Relaxed surfaces of Sc3BiGe6Te12 (P-1)

Miller indices refer to the conventional cell with roughly a = 7.4 Å, b = 7.4 Å, c = 14.1 Å, alpha = 95.2°, beta = 79.9°, gamma = 119.5°. A slab's termination, or an adsorbate's site, needn't be the most stable one. Unless it was free, the lattice is the bulk crystal's, which may come from another functional.

A (10-1) slab (2 Bi, 12 Ge, 6 Sc and 24 Te atoms), relaxed in r2SCAN:
44
Lattice="7.3726 0 0 -2.4822 16.2873 0 0 0 25.7558" pbc="T T F"
Te 1.403 8.472 7.526
Te 2.568 12.278 7.465
Ge 4.739 13.615 8.399
Ge 2.518 6.22 8.586
Sc 3.598 9.875 8.639
Te 4.954 7.288 8.913
Te -1.163 11.35 9.122
Te 0.098 15.404 9.231
Te 3.644 3.113 9.255
Sc 1.317 12.846 10.023
Ge 4.573 0.761 10.119
Ge 0.371 8.743 10.079
Bi 6.139 4.646 10.18
Te 3.798 14.236 10.918
Te 0.117 2.017 11.138
Te 2.434 10.294 11.126
Te 1.37 6.29 11.195
Ge 5.218 11.868 11.756
Sc -1.117 15.682 11.839
Ge 2.414 3.358 11.889
Te 0.08 13.195 12.687
Te 3.691 0.894 12.823
Te 5.1 5.195 12.933
Te -1.144 9.181 13.069
Ge 6.377 2.73 13.867
Sc 0.053 6.694 13.917
Ge 1.091 10.508 14
Te 1.301 4.071 14.618
Te 3.875 12.082 14.629
Te -2.434 16.086 14.56
Te 2.51 8.14 14.838
Bi 2.652 1.443 15.576
Ge 4.218 5.327 15.636
Sc 4.992 9.53 15.733
Ge -1.435 13.633 15.677
Te 5.147 2.975 16.501
Te 6.211 6.972 16.525
Te 0.099 11.026 16.634
Te 1.354 15.088 16.843
Sc 2.71 12.501 17.117
Ge 3.791 16.156 17.17
Ge 1.57 8.761 17.357
Te 4.906 13.904 18.23
Te 3.741 10.098 18.291

A (1-23) slab (4 Bi, 24 Ge, 12 Sc and 48 Te atoms), relaxed in r2SCAN with the first 22 atoms held:
88
Lattice="12.9502 0 0 -4.2904 16.9529 0 0 0 27.3755" pbc="T T F"
Ge 10.725 2.019 13.478
Te 12.939 0.025 13.625
Te 8.688 0.118 13.604
Ge 11.143 6.343 13.563
Ge 6.795 14.847 13.565
Te 4.551 0.045 13.75
Sc 6.621 2.198 13.726
Te 0.116 4.287 13.703
Te 4.536 4.277 13.73
Te 8.68 4.262 13.682
Sc 6.597 6.366 13.73
Te 8.658 8.455 13.731
Sc 6.573 10.535 13.735
Te 8.643 12.688 13.711
Bi -2.023 14.843 13.73
Te 0.128 8.446 13.758
Te 4.514 8.47 13.779
Te 0.255 12.708 13.836
Ge 2.051 6.389 13.898
Te 4.506 12.614 13.857
Ge 2.108 14.838 13.896
Ge 2.469 10.714 13.983
Te 4.167 16.934 7.026
Te 4.538 8.195 7.352
Te 4.531 0.007 7.452
Te 8.591 12.588 7.526
Te 4.329 12.917 7.53
Ge 6.054 15.029 7.517
Te 4.52 4.083 7.605
Te 8.527 4.185 7.596
Te 8.578 8.335 7.695
Te 0.339 8.457 7.704
Te 0.288 12.715 7.658
Bi -2.104 10.697 7.823
Sc 6.624 2.07 7.901
Sc 6.473 6.166 7.93
Ge 2.475 6.551 7.852
Ge 6.7 10.379 7.9
Ge 2.118 10.555 7.91
Sc 2.306 14.983 7.854
Ge -0.16 16.934 10.125
Te 2.061 2.191 10.195
Ge 8.519 12.962 10.238
Ge 4.525 4.049 10.345
Te 6.68 15.078 10.255
Ge 8.96 8.219 10.437
Ge 8.476 4.186 10.457
Te 11.05 6.283 10.51
Ge 0.302 12.792 10.484
Te -2.178 15.006 10.462
Te 2.18 6.275 10.607
Sc 0.128 8.342 10.571
Te 6.569 2.077 10.695
Te 11.01 2.152 10.672
Te 6.559 6.259 10.719
Te -2.011 10.43 10.699
Te 2.18 10.612 10.706
Te 6.687 10.67 10.688
Bi 4.419 12.722 10.726
Te 2.104 14.945 10.665
Sc 0.175 0.183 10.792
Sc 0.142 4.159 10.879
Ge 4.344 4.024 16.423
Ge 8.476 8.402 16.442
Ge 8.977 12.668 16.439
Te 6.745 14.878 16.379
Ge 4.631 0.049 16.506
Ge 0.077 0.398 16.514
Sc 0.121 4.319 16.524
Ge 4.842 8.388 16.496
Bi 4.64 16.895 16.497
Te 6.451 2.144 16.616
Te 6.63 6.312 16.613
Te 11.031 6.327 16.57
Te 6.646 10.55 16.6
Te -1.967 10.596 16.578
Te 2.172 6.368 16.681
Sc 0.07 8.368 16.718
Te 2.186 14.849 16.701
Te 11.074 2.208 16.831
Te 2.173 10.524 16.766
Sc 0.119 12.644 16.773
Te -2.004 14.687 16.752
Te 2.127 2.36 17.015
Ge -1.916 10.655 19.33
Te -0.12 8.596 19.607
Ge 1.751 10.562 19.558
Te -0.011 12.623 19.658

A (100) slab (2 Bi, 12 Ge, 6 Sc and 24 Te atoms), relaxed in r2SCAN with the first 16 atoms held:
44
Lattice="7.3726 0 0 1.2755 14.0164 0 0 0 27.1756" pbc="T T F"
Te 2.467 1.665 11.255
Sc 4.969 3.361 11.554
Te 7.32 5.081 11.667
Ge 2.624 6.974 11.896
Te 4.921 8.597 12.215
Ge 7.697 10.301 12.785
Te 2.501 12.024 12.77
Ge 5.133 13.807 12.916
Te 6.145 1.363 13.322
Te 3.695 4.664 13.853
Bi 6.203 6.529 14.2
Te 1.338 8.393 14.547
Te 6.261 11.694 15.078
Ge 8.548 13.266 15.484
Te 2.532 1.033 15.63
Ge 4.709 2.756 15.615
Te 7.242 5.795 7.588
Bi 2.417 7.483 8.029
Te 4.964 9.305 8.201
Te 2.466 12.649 8.677
Ge 3.42 0.146 9.157
Te 6.108 2.042 9.24
Ge 0.742 3.929 9.263
Te 3.74 5.467 9.722
Ge 5.979 7.247 9.803
Te 1.298 8.95 10.298
Sc 3.702 10.678 10.355
Te 6.158 12.368 10.738
Sc 0.028 -0.001 10.917
Te 7.346 4.551 16.488
Ge 2.35 6.062 16.667
Te 5.02 8.028 16.798
Sc 7.443 9.61 16.932
Te 2.669 11.369 17.181
Sc 5.085 13.063 17.491
Te 6.314 0.688 17.739
Sc 1.493 2.333 17.814
Te 3.644 4.101 18.09
Ge 6.354 6.231 18.471
Te 1.314 7.69 18.714
Ge 4.081 9.622 18.842
Te 6.321 11.091 19.219
Ge 1.698 12.94 19.293
Te 2.582 0.504 19.709

A (01-1) slab (4 Bi, 24 Ge, 12 Sc and 48 Te atoms), relaxed in r2SCAN with the first 30 atoms held:
88
Lattice="14.8309 0 0 -1.1588 15.2411 0 0 0 26.6093" pbc="T T F"
Ge 1.634 10.823 11.291
Ge 9.049 10.823 11.291
Te 5.012 5.089 11.548
Te 12.427 5.089 11.548
Ge 0.176 14.692 11.523
Ge 7.591 14.692 11.523
Te 3.796 9.117 12.008
Te 11.211 9.117 12.008
Ge 0.425 3.632 12.282
Ge 7.841 3.632 12.282
Te 2.608 13.219 12.425
Te 10.024 13.219 12.425
Te 2.625 2.041 13.04
Te 10.04 2.041 13.04
Bi 5.153 11.635 13.305
Bi 12.568 11.635 13.305
Te 1.424 5.987 13.57
Te 8.839 5.987 13.57
Te 0.282 10.05 14.184
Te 7.697 10.05 14.184
Ge 3.624 4.397 14.327
Ge 11.039 4.397 14.327
Te -0.906 14.152 14.601
Te 6.51 14.152 14.601
Te 6.453 2.939 15.061
Te 13.868 2.939 15.061
Ge 2.715 8.577 15.087
Ge 10.13 8.577 15.087
Ge 1.256 12.446 15.319
Ge 8.672 12.446 15.319
Te 4.919 3.434 7.782
Te 12.426 3.395 7.787
Bi 8.93 8.943 7.967
Te 11.34 7.334 8.287
Te 3.648 7.386 8.302
Ge 7.209 2.156 8.539
Ge 14.551 2.047 8.562
Te 2.637 11.465 8.763
Te 9.975 11.545 8.769
Ge 5.768 5.789 9.006
Te 2.679 0.232 9.234
Te 10.099 0.201 9.212
Ge 13.762 5.776 9.294
Ge 4.667 9.718 9.427
Ge 12.6 9.546 9.639
Te 1.339 4.222 9.708
Te 8.823 4.197 9.724
Sc 3.755 13.803 10.004
Te 0.135 8.194 10.149
Sc 11.227 13.941 10.062
Sc 3.916 2.642 10.332
Sc 11.29 2.671 10.271
Te 7.659 8.213 10.407
Te 13.706 12.464 10.418
Te 6.307 12.45 10.5
Sc 10.057 6.654 10.842
Te 6.312 1.118 10.898
Sc 2.599 6.688 10.853
Te 13.699 1.117 11.014
Te 5.181 6.911 15.595
Te 12.568 6.911 15.712
Sc 1.45 1.34 15.756
Sc 8.823 1.374 15.767
Te 11.414 10.82 16.109
Te 4.015 10.806 16.192
Te 10.063 15.057 16.202
Sc 0.133 5.386 16.277
Sc 7.59 5.357 16.338
Sc 6.494 9.328 16.547
Te 2.755 15.075 16.461
Sc 13.966 9.466 16.605
Te 2.71 3.806 16.901
Te 10.057 3.832 16.885
Ge 5.121 13.723 16.97
Ge 13.054 13.551 17.182
Ge 5.118 2.253 17.315
Te 1.37 7.796 17.376
Te 8.78 7.827 17.398
Ge 13.112 2.24 17.603
Te 7.746 11.724 17.841
Te 0.254 11.804 17.846
Ge 4.329 5.981 18.047
Ge 11.671 5.872 18.07
Te 0.401 0.642 18.307
Te 7.54 0.694 18.322
Bi 8.791 14.327 18.642
Te 6.454 4.633 18.822
Te 13.961 4.594 18.827
